Relaxed structures from a DFT study of F on O's site in amorphous InGaZnO4 (cooled at 3 K/ps)

They can include metastable forms and reference structures, such as a clean host or a free molecule. Learned potentials proposed many of the starting structures, and made any amorphous part.

A periodic cell (1 F, 24 Ga, 24 In, 95 O and 24 Zn atoms, charge +1), relaxed in r2SCAN:
168
Lattice="12.7998 0 0 0 12.7998 0 0 0 12.7998" pbc="T T T"
In 1.556 2.463 0.106
O 6.992 11.347 0.073
O 1.691 11.77 0.236
O 4.129 6.416 0.28
O 6.418 8.692 0.409
In 3.484 12.733 0.54
O 9.622 10.412 0.647
O 11.587 12.263 0.741
In 9.847 6.44 0.829
O 4.597 3.497 0.866
O 1.871 4.653 0.869
Ga 3.482 8.048 0.931
O 11.351 7.737 1
O 1.673 8.06 1.084
O 12.572 1.976 1.18
O 11.79 4.846 1.171
O 4.531 10.88 1.242
O 9.076 4.539 1.257
O 5.313 0.611 1.363
Ga 3.678 4.997 1.364
O 12.639 9.825 1.513
Ga 0.363 11.561 1.464
O 2.498 1.466 1.704
Zn 9.553 12.236 1.652
O 6.489 6.129 1.81
Ga 6.241 11.79 1.767
In 10.782 3.116 1.913
Ga 5.346 2.303 2.064
Ga 0.527 5.111 2.168
O 7.103 2.919 2.324
Ga 7.561 4.74 2.285
In 10.571 9.227 2.327
O 10.075 1.167 2.403
O 8.838 7.9 2.434
Zn 6.801 8.328 2.365
O 4.324 8.175 2.571
O 7.715 12.682 2.57
Ga 0.786 8.606 2.675
In 0.922 1.487 3.084
O 0.535 6.673 3.117
O 6.407 10.392 3.069
O 3.468 5.205 3.161
O 0.442 12.137 3.233
O 10.052 11.065 3.266
O 0.653 3.727 3.411
In 4.207 10.096 3.365
In 8.458 1.739 3.643
F 3.382 12.044 3.563
O 4.702 2.643 3.732
O 2.024 9.555 3.825
O 12.031 8.811 3.865
O 10.121 3.28 4.024
O 7.824 5.034 4.086
In 4.647 6.644 4.094
In 8.086 11.291 4.108
Zn 2.621 3.725 4.171
Zn 8.45 7.045 4.241
O 6.464 7.722 4.336
In 11.15 12.554 4.285
Zn 4.023 0.951 4.443
O 10.377 6.339 4.395
Ga 12.009 7.054 4.431
Zn 6.202 3.792 4.47
O 12.306 1.386 4.655
O 2.305 1.8 4.699
Zn 12.007 3.209 4.848
O 9.123 0.162 5.059
In 1.314 11.311 5.074
O 7.223 2.365 5.226
In 9.534 4.723 5.456
O 5.328 5.162 5.491
Zn 1.838 8.35 5.472
O 8.192 9.782 5.452
O 4.636 10.088 5.493
O 5.418 0.033 5.567
O 3.4 7.293 5.717
O 0.397 7.053 5.858
O 12.104 11.56 5.94
In 6.316 8.962 6.025
O 2.134 4.17 6.098
O 11.936 4.522 6.212
O 8.446 6.473 6.325
O 2.692 12.38 6.346
Ga 5.967 1.614 6.376
Ga 0.796 5.373 6.462
Ga 4.37 11.611 6.527
Zn 4.052 4.268 6.634
O 1.34 9.835 6.608
Zn 6.648 5.871 6.734
In 2.236 1.715 6.817
O 4.33 2.378 6.789
Zn 8.687 0.557 6.866
Zn 12.173 9.776 7.04
Ga 8.959 10.011 7.12
O 10.41 8.986 7.361
O 9.489 4.048 7.51
Ga 3.842 7.256 7.48
O 5.673 7.517 7.461
Zn 9.692 7.192 7.618
Zn 11.983 12.698 7.561
O 7.179 1.429 7.711
O 0.468 1.263 7.82
O 8.57 11.635 7.813
O 7.38 9.373 7.929
O 3.81 5.497 8.135
O 10.174 0.978 8.15
Zn 11.534 4.755 8.156
O 4.923 11.135 8.25
O 0.693 5.563 8.34
O 6.405 4.81 8.365
Zn 1.86 9.841 8.545
Ga 9.902 2.671 8.711
Zn 8.223 4.872 8.835
O 3.095 8.283 8.798
O 0.084 9.02 8.847
O 10.941 6.415 8.893
Zn 6.805 11.045 8.924
O 11.408 11.345 8.853
O 2.32 2.773 9.009
Zn 2.205 4.739 9.086
O 8.446 6.801 9.328
In 6.715 7.991 9.339
O 4.618 0.821 9.375
Zn 12.769 7.156 9.393
O 11.437 3.314 9.483
In 6.654 1.858 9.607
Ga 5.028 5.115 9.59
In 9.581 12.221 9.608
In 0.362 2.194 9.69
O 2.286 11.346 9.75
Ga 4.025 11.904 9.708
O 8.495 3.088 9.889
Ga 11.49 9.748 9.874
Ga 3.62 2.129 10.146
O 7.414 12.534 10.075
O 5.06 3.333 10.208
O 5.452 6.765 10.49
O 3.205 5.33 10.644
Ga 9.906 6.861 10.555
In 3.308 7.471 10.718
O 6.548 9.656 10.671
O 9.702 10.295 10.687
O 11.288 8.081 10.857
O 1.156 7.171 11.161
Zn 1.039 11.842 11.175
O 0.215 0.903 11.317
O 0.678 3.711 11.365
O 10.236 0.048 11.497
O 12.397 10.421 11.47
O 4.793 11.782 11.459
O 10.187 5.33 11.597
Ga 6.524 12.674 11.698
O 3.073 1.536 11.775
O 6.702 1.698 11.761
Zn 1.621 5.391 11.841
In 8.763 3.699 11.94
Zn 11.723 4.218 11.95
O 6.97 4.702 11.926
Zn 5.642 3.31 12.118
O 8.606 7.406 12.054
O 3.791 8.951 12.107
In 8.206 9.503 12.124
Ga 10.771 11.16 12.159
Ga 5.302 10.053 12.327
Ga 11.531 1.069 12.499
O 10.496 2.668 12.514
In 0.003 8.46 12.482
In 6.375 6.621 12.552

A periodic cell (1 F, 24 Ga, 24 In, 95 O and 24 Zn atoms, charge +1), relaxed in HSE06:
168
Lattice="12.7998 0 0 0 12.7998 0 0 0 12.7998" pbc="T T T"
In 1.539 2.455 0.107
O 6.986 11.35 0.069
O 4.138 6.407 0.302
O 1.688 11.787 0.254
O 6.424 8.692 0.396
O 9.617 10.416 0.644
In 3.474 12.742 0.569
O 11.582 12.272 0.745
In 9.811 6.479 0.823
O 4.618 3.502 0.874
O 1.88 4.646 0.878
Ga 3.481 8.035 0.936
O 11.338 7.741 0.984
O 1.674 8.079 1.082
O 12.559 1.979 1.175
O 9.089 4.566 1.249
O 11.8 4.827 1.19
O 4.53 10.884 1.232
O 5.295 0.611 1.389
Ga 3.682 4.985 1.374
O 12.636 9.826 1.509
Ga 0.353 11.562 1.47
O 2.469 1.467 1.707
Zn 9.547 12.253 1.652
O 6.544 6.155 1.785
Ga 6.238 11.79 1.76
In 10.761 3.123 1.902
Ga 5.342 2.306 2.075
Ga 0.535 5.096 2.173
O 10.001 1.219 2.339
Ga 7.577 4.748 2.279
In 10.578 9.236 2.314
O 7.086 2.941 2.355
O 8.857 7.907 2.438
Zn 6.811 8.311 2.357
O 4.311 8.174 2.581
O 7.701 12.677 2.581
Ga 0.785 8.608 2.671
In 0.904 1.479 3.085
O 0.526 6.67 3.096
O 6.406 10.39 3.056
O 3.488 5.207 3.166
O 0.447 12.125 3.243
O 10.055 11.074 3.261
O 0.665 3.72 3.414
In 4.221 10.089 3.36
F 3.405 12.032 3.542
In 8.454 1.739 3.647
O 4.68 2.634 3.734
O 12.023 8.8 3.843
O 2.019 9.551 3.827
O 10.108 3.291 4.02
O 7.829 5.036 4.08
In 4.632 6.65 4.115
In 8.086 11.289 4.091
Zn 2.619 3.712 4.174
Zn 8.454 7.033 4.242
O 6.455 7.714 4.343
In 11.149 12.519 4.318
Zn 4.002 0.944 4.442
O 10.381 6.34 4.428
Ga 12.011 7.05 4.415
Zn 6.203 3.785 4.458
O 12.252 1.384 4.593
O 2.275 1.781 4.71
Zn 11.996 3.212 4.829
O 9.124 0.155 5.054
In 1.311 11.29 5.076
O 7.208 2.347 5.218
In 9.531 4.722 5.453
O 5.325 5.154 5.483
Zn 1.832 8.343 5.474
O 8.162 9.811 5.452
O 4.654 10.091 5.481
O 5.4 0.038 5.575
O 3.412 7.311 5.731
O 0.406 7.032 5.829
In 6.313 8.959 6.019
O 12.119 11.572 5.952
O 2.144 4.178 6.093
O 11.951 4.505 6.214
O 8.447 6.45 6.333
O 2.689 12.358 6.326
Ga 5.956 1.61 6.379
Ga 0.798 5.364 6.457
Ga 4.37 11.604 6.519
Zn 4.053 4.263 6.636
O 1.329 9.829 6.609
Zn 6.635 5.874 6.728
In 2.243 1.688 6.816
O 4.314 2.366 6.789
Zn 8.677 0.547 6.874
Zn 12.162 9.782 7.059
Ga 8.944 10.011 7.112
O 10.393 8.987 7.315
O 9.495 4.035 7.498
Ga 3.852 7.256 7.49
O 5.678 7.526 7.463
Zn 9.698 7.197 7.612
Zn 11.99 12.706 7.586
O 7.165 1.437 7.715
O 0.501 1.252 7.841
O 8.574 11.627 7.822
O 7.373 9.365 7.918
O 3.822 5.499 8.136
O 10.164 0.972 8.159
Zn 11.544 4.756 8.152
O 4.916 11.151 8.245
O 0.704 5.572 8.33
O 6.409 4.827 8.37
Zn 1.858 9.837 8.547
Ga 9.905 2.668 8.709
Zn 8.231 4.871 8.81
O 3.1 8.28 8.803
O 10.944 6.414 8.891
O 0.078 9.026 8.855
Zn 6.801 11.032 8.926
O 11.4 11.334 8.853
O 2.322 2.779 9.045
Zn 2.215 4.742 9.077
O 8.455 6.805 9.329
In 6.731 7.985 9.337
O 4.614 0.825 9.401
O 11.454 3.296 9.449
Zn 12.77 7.159 9.394
In 6.656 1.852 9.612
Ga 5.035 5.121 9.592
In 9.582 12.211 9.611
In 0.373 2.203 9.699
Ga 4.021 11.906 9.707
O 2.286 11.349 9.753
O 8.5 3.09 9.888
Ga 11.502 9.757 9.896
O 7.423 12.527 10.069
Ga 3.626 2.136 10.173
O 5.063 3.343 10.214
O 5.464 6.769 10.489
Ga 9.916 6.869 10.548
O 3.21 5.358 10.636
In 3.306 7.48 10.713
O 6.57 9.643 10.663
O 9.711 10.299 10.699
O 11.295 8.085 10.853
O 1.161 7.176 11.175
Zn 1.046 11.847 11.19
O 0.211 0.914 11.315
O 0.68 3.717 11.38
O 4.801 11.755 11.442
O 10.249 0.044 11.489
O 12.398 10.42 11.488
O 10.204 5.351 11.6
O 6.67 1.671 11.742
Ga 6.513 12.653 11.675
O 3.069 1.539 11.797
Zn 1.646 5.388 11.847
In 8.794 3.743 11.915
O 6.991 4.704 11.944
Zn 11.736 4.231 12.004
O 8.611 7.422 12.046
Zn 5.668 3.307 12.122
O 3.807 8.928 12.112
In 8.206 9.509 12.119
Ga 10.77 11.165 12.166
Ga 5.301 10.049 12.334
Ga 11.525 1.077 12.496
O 10.493 2.68 12.496
In 6.37 6.623 12.543
In 0.001 8.452 12.486

A periodic cell (1 F, 24 Ga, 24 In, 95 O and 24 Zn atoms, charge -1), relaxed in r2SCAN:
168
Lattice="12.7998 0 0 0 12.7998 0 0 0 12.7998" pbc="T T T"
O 6.998 11.278 0.019
In 1.671 2.541 0.168
O 1.696 11.668 0.18
O 6.423 8.714 0.44
In 3.493 12.668 0.419
O 4.367 6.278 0.469
O 9.648 10.397 0.644
In 9.721 6.255 0.682
O 11.64 12.236 0.712
O 5.531 0.528 0.869
O 4.497 3.214 0.932
O 1.983 4.611 0.905
O 11.114 7.697 0.986
Ga 3.519 7.875 0.954
O 11.839 4.825 1.102
O 1.688 7.919 1.066
O 12.642 1.949 1.15
O 9.11 4.272 1.24
O 4.5 10.882 1.239
Ga 0.395 11.499 1.44
O 12.673 9.734 1.464
Ga 3.999 4.851 1.647
O 7.725 6.529 1.556
Zn 9.659 12.262 1.633
O 2.517 1.307 1.659
Ga 6.26 11.727 1.722
In 10.831 3.099 1.912
Ga 5.399 2.027 2.142
Ga 0.588 5.088 2.116
Ga 7.523 4.741 2.225
O 7.147 2.785 2.253
In 10.621 9.246 2.35
Zn 6.841 8.437 2.411
O 10.154 1.159 2.474
O 7.797 12.533 2.507
O 4.319 8.127 2.594
O 5.649 5.036 2.705
Ga 0.834 8.534 2.656
In 0.994 1.442 3.065
O 0.467 6.641 3.077
O 8.702 8.803 3.129
O 6.297 10.404 3.078
O 10.273 11.157 3.23
O 0.461 12.117 3.192
O 3.122 5.255 3.252
O 0.532 3.68 3.367
In 4.161 10.069 3.353
In 8.395 1.661 3.618
F 3.278 11.988 3.646
O 2.024 9.504 3.797
O 12.096 8.819 3.86
In 8.262 10.922 3.862
Zn 4.229 1.025 4.001
O 7.963 5.087 4.03
O 10.162 3.228 4.078
In 4.634 6.54 4.084
Zn 2.353 3.852 4.259
Zn 8.41 7.15 4.294
In 11.139 12.69 4.329
Zn 6.291 4.019 4.377
O 10.343 6.424 4.354
Ga 11.999 7.062 4.411
O 6.396 7.728 4.392
O 2.545 1.906 4.557
O 12.512 1.364 4.753
Zn 11.993 3.163 4.875
O 9.113 0.179 5.043
In 1.279 11.29 5.034
O 6.984 2.403 5.061
In 9.566 4.761 5.407
O 5.272 0.108 5.523
Zn 1.844 8.333 5.464
O 4.512 10.092 5.51
O 5.291 5.135 5.586
O 7.943 10.079 5.644
O 3.368 7.24 5.734
O 0.383 7.043 5.842
O 12.082 11.588 5.947
In 6.209 9.011 6.061
O 2.039 4.135 6.187
O 11.895 4.543 6.2
Ga 5.876 1.648 6.337
O 8.42 6.482 6.313
O 2.567 12.361 6.381
Ga 0.742 5.391 6.516
Ga 4.293 11.668 6.477
O 1.286 9.814 6.567
In 2.23 1.682 6.688
Zn 3.995 4.265 6.694
Zn 8.63 0.501 6.842
Zn 6.63 5.89 6.774
O 4.269 2.395 6.868
Zn 12.113 9.814 7.012
Ga 8.868 10.073 7.212
O 10.334 9.039 7.31
O 9.48 4.046 7.478
Ga 3.817 7.238 7.489
O 5.64 7.529 7.491
O 7.143 1.474 7.64
Zn 9.647 7.232 7.587
Zn 12.003 12.721 7.58
O 0.483 1.308 7.785
O 8.495 11.682 7.949
O 7.338 9.375 8.022
O 10.157 0.97 8.129
Zn 11.48 4.768 8.15
O 3.773 5.502 8.194
O 4.895 11.187 8.209
O 6.371 4.808 8.403
O 0.664 5.586 8.38
Zn 1.822 9.862 8.488
Ga 9.908 2.667 8.674
Zn 8.206 4.828 8.821
O 10.919 6.448 8.842
O 3.045 8.292 8.78
O 0.042 9.029 8.811
O 11.391 11.369 8.862
O 2.323 2.821 9.043
Zn 6.741 11.055 9.033
Zn 2.164 4.76 9.16
O 8.424 6.757 9.244
O 4.634 0.843 9.412
Zn 12.74 7.172 9.41
In 6.714 7.959 9.377
O 11.448 3.311 9.452
In 6.66 1.835 9.588
Ga 5.011 5.11 9.646
In 0.391 2.204 9.684
O 2.278 11.331 9.714
Ga 4.016 11.916 9.691
In 9.563 12.268 9.656
O 8.504 3.075 9.852
Ga 11.472 9.754 9.865
Ga 3.617 2.154 10.148
O 7.329 12.582 10.185
O 5.067 3.337 10.293
O 5.445 6.758 10.524
Ga 9.87 6.839 10.499
O 3.2 5.368 10.699
In 3.271 7.496 10.689
O 6.477 9.642 10.675
O 9.698 10.296 10.662
O 11.286 8.043 10.832
Zn 1.018 11.801 11.136
O 0.157 0.808 11.192
O 1.124 7.143 11.18
O 0.69 3.705 11.378
O 4.75 11.762 11.445
O 10.103 5.274 11.54
O 12.379 10.37 11.462
O 10.201 0.028 11.551
O 2.999 1.488 11.723
O 6.928 1.858 11.767
Ga 6.484 0.013 11.884
Zn 11.686 4.182 11.891
Zn 1.658 5.386 11.938
O 8.579 7.481 11.851
In 8.662 3.446 11.996
O 6.968 4.688 12.107
In 8.198 9.546 12.098
Zn 5.629 3.306 12.234
O 3.815 8.846 12.159
Ga 10.778 11.137 12.154
Ga 5.291 10.035 12.311
Ga 11.604 1.048 12.472
O 10.551 2.606 12.456
In 12.713 8.368 12.505
In 6.483 6.667 12.571

A periodic cell (1 F, 24 Ga, 24 In, 95 O and 24 Zn atoms, charge -1), relaxed in HSE06:
168
Lattice="12.7998 0 0 0 12.7998 0 0 0 12.7998" pbc="T T T"
O 7.001 11.278 0.013
In 1.653 2.541 0.176
O 1.698 11.685 0.19
O 6.428 8.711 0.424
In 3.492 12.678 0.438
O 4.376 6.277 0.48
O 9.644 10.395 0.643
In 9.696 6.275 0.663
O 11.636 12.239 0.715
O 5.533 0.521 0.867
O 4.525 3.224 0.938
O 1.982 4.602 0.909
O 11.101 7.695 0.981
Ga 3.522 7.87 0.957
O 12.627 1.95 1.146
O 11.833 4.8 1.121
O 1.695 7.94 1.062
O 9.106 4.291 1.226
O 4.503 10.882 1.225
Ga 0.391 11.497 1.438
O 7.72 6.533 1.545
O 12.669 9.732 1.455
Zn 9.655 12.263 1.646
O 2.496 1.312 1.659
Ga 4.023 4.85 1.658
Ga 6.259 11.717 1.712
In 10.799 3.094 1.907
Ga 5.415 2.031 2.141
Ga 0.585 5.069 2.113
Ga 7.533 4.747 2.228
O 7.161 2.789 2.275
In 10.624 9.247 2.343
Zn 6.85 8.42 2.402
O 10.12 1.171 2.469
O 7.785 12.509 2.528
O 4.311 8.121 2.6
Ga 0.836 8.533 2.647
O 5.667 5.043 2.71
O 0.463 6.634 3.049
In 0.982 1.432 3.062
O 8.714 8.794 3.132
O 6.295 10.378 3.05
O 10.264 11.154 3.241
O 0.474 12.106 3.191
O 3.149 5.244 3.257
In 4.167 10.056 3.348
O 0.544 3.672 3.366
In 8.383 1.647 3.63
F 3.312 11.972 3.609
O 12.093 8.804 3.834
O 2.019 9.501 3.796
In 8.252 10.881 3.838
Zn 4.221 1.018 3.999
O 7.978 5.086 4.03
O 10.163 3.246 4.066
In 4.639 6.534 4.092
Zn 2.349 3.846 4.258
Zn 8.418 7.139 4.309
In 11.12 12.684 4.345
Zn 6.305 4.019 4.378
O 10.354 6.426 4.393
Ga 12.01 7.053 4.392
O 6.397 7.72 4.402
O 2.526 1.893 4.555
O 12.485 1.359 4.72
Zn 11.989 3.167 4.853
In 1.258 11.269 5.029
O 9.13 0.214 5.059
O 6.973 2.392 5.067
In 9.573 4.759 5.408
O 5.261 0.112 5.534
Zn 1.846 8.329 5.465
O 4.527 10.094 5.498
O 5.289 5.126 5.584
O 7.907 10.118 5.64
O 3.39 7.261 5.739
O 0.401 7.02 5.808
O 12.083 11.601 5.947
In 6.204 9.008 6.054
O 2.046 4.143 6.182
O 11.905 4.529 6.204
Ga 5.865 1.645 6.344
O 8.423 6.46 6.324
O 2.562 12.339 6.344
Ga 0.741 5.383 6.513
Ga 4.29 11.661 6.466
O 1.268 9.809 6.565
In 2.235 1.65 6.663
Zn 3.992 4.258 6.698
Zn 6.618 5.897 6.773
Zn 8.625 0.507 6.861
O 4.249 2.382 6.864
Zn 12.094 9.83 7.03
Ga 8.848 10.08 7.196
O 10.309 9.046 7.264
O 9.489 4.037 7.474
Ga 3.827 7.238 7.493
O 5.643 7.541 7.492
Zn 9.648 7.241 7.588
Zn 12.008 12.731 7.588
O 7.125 1.48 7.652
O 0.523 1.294 7.799
O 7.327 9.375 8.008
O 8.5 11.679 7.959
Zn 11.487 4.77 8.149
O 10.152 0.969 8.151
O 3.784 5.505 8.194
O 4.885 11.212 8.207
O 6.377 4.828 8.409
O 0.669 5.598 8.371
Zn 1.818 9.856 8.489
Ga 9.911 2.669 8.681
Zn 8.213 4.834 8.806
O 10.915 6.447 8.846
O 3.048 8.287 8.783
O 0.032 9.034 8.818
O 11.386 11.357 8.855
Zn 6.737 11.057 9.028
O 2.318 2.837 9.091
Zn 2.171 4.771 9.151
O 8.429 6.772 9.249
O 4.632 0.855 9.446
O 11.465 3.297 9.426
Zn 12.736 7.176 9.414
In 6.72 7.963 9.371
In 6.662 1.829 9.598
Ga 5.018 5.122 9.647
In 0.4 2.208 9.689
O 2.28 11.335 9.715
Ga 4.013 11.927 9.695
In 9.569 12.256 9.658
O 8.508 3.081 9.853
Ga 11.48 9.76 9.884
Ga 3.618 2.168 10.176
O 7.331 12.582 10.185
O 5.066 3.352 10.296
O 5.454 6.768 10.519
Ga 9.873 6.845 10.498
O 3.201 5.399 10.692
In 3.265 7.507 10.687
O 6.492 9.636 10.669
O 9.704 10.298 10.672
O 11.287 8.047 10.835
Zn 1.024 11.808 11.146
O 0.149 0.815 11.185
O 1.123 7.15 11.195
O 0.68 3.707 11.395
O 4.755 11.755 11.441
O 10.212 0.02 11.541
O 10.105 5.284 11.544
O 12.377 10.371 11.476
O 2.997 1.501 11.748
O 6.924 1.851 11.757
Ga 6.474 0.007 11.877
Zn 11.683 4.179 11.938
Zn 1.67 5.38 11.938
O 8.584 7.49 11.852
In 8.668 3.468 11.983
O 6.98 4.7 12.107
In 8.197 9.549 12.093
Zn 5.645 3.312 12.229
O 3.829 8.829 12.157
Ga 10.777 11.139 12.162
Ga 5.293 10.034 12.309
Ga 11.6 1.049 12.469
O 10.53 2.6 12.456
In 12.705 8.363 12.509
In 6.477 6.67 12.564

A periodic cell (24 Ga, 24 In, 96 O and 24 Zn atoms), relaxed in r2SCAN:
168
Lattice="12.7998 0 0 0 12.7998 0 0 0 12.7998" pbc="T T T"
O 6.945 11.411 0.096
In 1.628 2.529 0.173
O 1.669 11.713 0.24
O 6.444 8.77 0.436
O 4.402 6.267 0.506
O 9.642 10.407 0.647
In 9.701 6.377 0.71
O 11.614 12.237 0.718
In 3.439 12.676 0.659
O 4.583 3.243 0.91
O 2.04 4.588 0.935
O 11.157 7.721 1.002
Ga 3.528 7.859 0.989
O 11.91 4.81 1.129
O 1.694 7.856 1.066
O 12.623 1.949 1.17
O 4.537 10.912 1.193
O 9.18 4.41 1.286
Ga 5.917 2.049 1.448
O 12.7 9.72 1.478
Ga 0.354 11.501 1.479
O 7.69 6.579 1.58
O 2.495 1.408 1.729
Ga 4.036 4.832 1.691
Zn 9.684 12.281 1.661
Ga 6.235 11.737 1.861
In 10.847 3.132 1.957
O 5.146 0.525 2.12
O 7.361 2.831 2.191
Ga 0.642 5.058 2.153
Ga 7.576 4.806 2.284
In 10.63 9.258 2.367
O 10.198 1.183 2.502
Zn 6.8 8.452 2.45
O 7.839 12.531 2.526
O 4.396 8.142 2.598
O 5.688 5.018 2.731
Ga 0.817 8.465 2.66
In 0.979 1.437 3.117
O 0.473 6.597 3.116
O 8.7 8.794 3.133
O 6.281 10.382 3.147
O 10.279 11.155 3.245
O 0.332 12.142 3.207
O 3.153 5.24 3.285
O 0.542 3.658 3.417
In 4.1 10.053 3.438
In 8.451 1.64 3.654
O 3.039 11.792 3.664
O 2.001 9.307 3.822
Zn 4.039 0.597 3.927
O 12.067 8.78 3.867
In 8.283 10.9 3.876
O 10.15 3.219 4.147
O 7.968 5.066 4.101
In 4.645 6.542 4.123
Zn 2.382 3.824 4.28
Zn 8.428 7.167 4.338
Zn 6.281 4.029 4.399
O 10.331 6.408 4.371
Ga 11.993 7.034 4.43
O 6.419 7.699 4.449
In 11.204 12.652 4.361
O 2.658 1.886 4.532
O 12.563 1.358 4.847
O 6.721 2.25 4.769
Zn 11.986 3.133 4.941
In 1.402 11.256 4.973
O 9.164 0.176 5.07
In 9.593 4.773 5.475
Zn 1.823 8.251 5.487
O 5.231 12.795 5.474
O 5.295 5.115 5.626
O 4.5 10 5.617
O 7.983 10.078 5.67
O 3.358 7.166 5.764
O 0.345 6.992 5.889
O 12.16 11.549 5.952
In 6.248 9.002 6.1
Ga 5.785 1.58 6.199
O 2.017 4.079 6.21
O 11.85 4.513 6.268
O 8.438 6.48 6.364
Ga 4.262 11.608 6.515
O 2.562 12.345 6.528
Ga 0.719 5.34 6.559
O 1.337 9.788 6.554
In 2.24 1.656 6.676
Zn 3.978 4.246 6.714
Zn 6.635 5.888 6.795
Zn 8.665 0.501 6.855
O 4.275 2.371 6.909
Zn 12.169 9.767 6.955
Ga 8.898 10.094 7.241
O 10.368 9.067 7.362
O 7.123 1.521 7.456
Ga 3.83 7.247 7.504
O 5.66 7.51 7.54
O 9.436 4.053 7.578
Zn 9.66 7.263 7.617
Zn 12.138 12.67 7.568
O 0.478 1.355 7.798
O 7.363 9.38 8.032
O 8.491 11.696 8
O 10.119 1.014 8.164
Zn 11.458 4.755 8.227
O 3.753 5.5 8.207
O 4.923 11.198 8.25
O 6.369 4.752 8.417
O 0.651 5.543 8.424
Zn 1.832 9.875 8.474
Ga 9.836 2.675 8.775
O 3.066 8.305 8.796
O 0.056 9.035 8.805
Zn 8.19 4.883 8.865
O 10.921 6.465 8.869
O 11.44 11.425 8.893
Zn 6.768 11.103 9.003
O 2.312 2.815 9.132
Zn 2.161 4.751 9.225
O 8.42 6.788 9.289
O 4.605 0.841 9.427
In 6.54 1.921 9.351
Zn 12.754 7.181 9.408
In 6.72 8.017 9.416
O 11.379 3.316 9.551
Ga 4.999 5.145 9.621
In 0.35 2.227 9.698
O 2.264 11.322 9.747
Ga 3.99 11.905 9.701
In 9.63 12.319 9.655
Ga 11.501 9.787 9.855
O 8.374 3.017 9.961
O 7.312 0.013 10.12
Ga 3.576 2.106 10.224
O 5.066 3.309 10.229
O 5.47 6.776 10.539
Ga 9.887 6.894 10.515
O 3.256 5.366 10.735
In 3.271 7.511 10.701
O 6.518 9.749 10.687
O 9.699 10.341 10.661
O 11.3 8.086 10.842
O 1.142 7.138 11.179
Zn 1.03 11.831 11.183
O 0.187 0.862 11.25
O 0.715 3.744 11.39
O 12.39 10.398 11.471
O 4.735 11.778 11.455
O 10.204 0.065 11.563
O 10.142 5.334 11.568
Ga 6.422 12.715 11.716
O 3.064 1.474 11.844
O 8.587 7.519 11.879
In 8.777 3.647 12.022
Zn 11.738 4.23 11.967
Zn 1.7 5.407 11.991
Zn 5.522 3.496 12.082
O 6.992 4.704 12.098
In 8.19 9.598 12.127
O 3.83 8.83 12.189
Ga 10.774 11.155 12.154
O 6.406 1.613 12.437
Ga 5.263 10.068 12.366
Ga 11.591 1.071 12.506
O 10.549 2.653 12.496
In 12.742 8.394 12.502
In 6.475 6.708 12.593
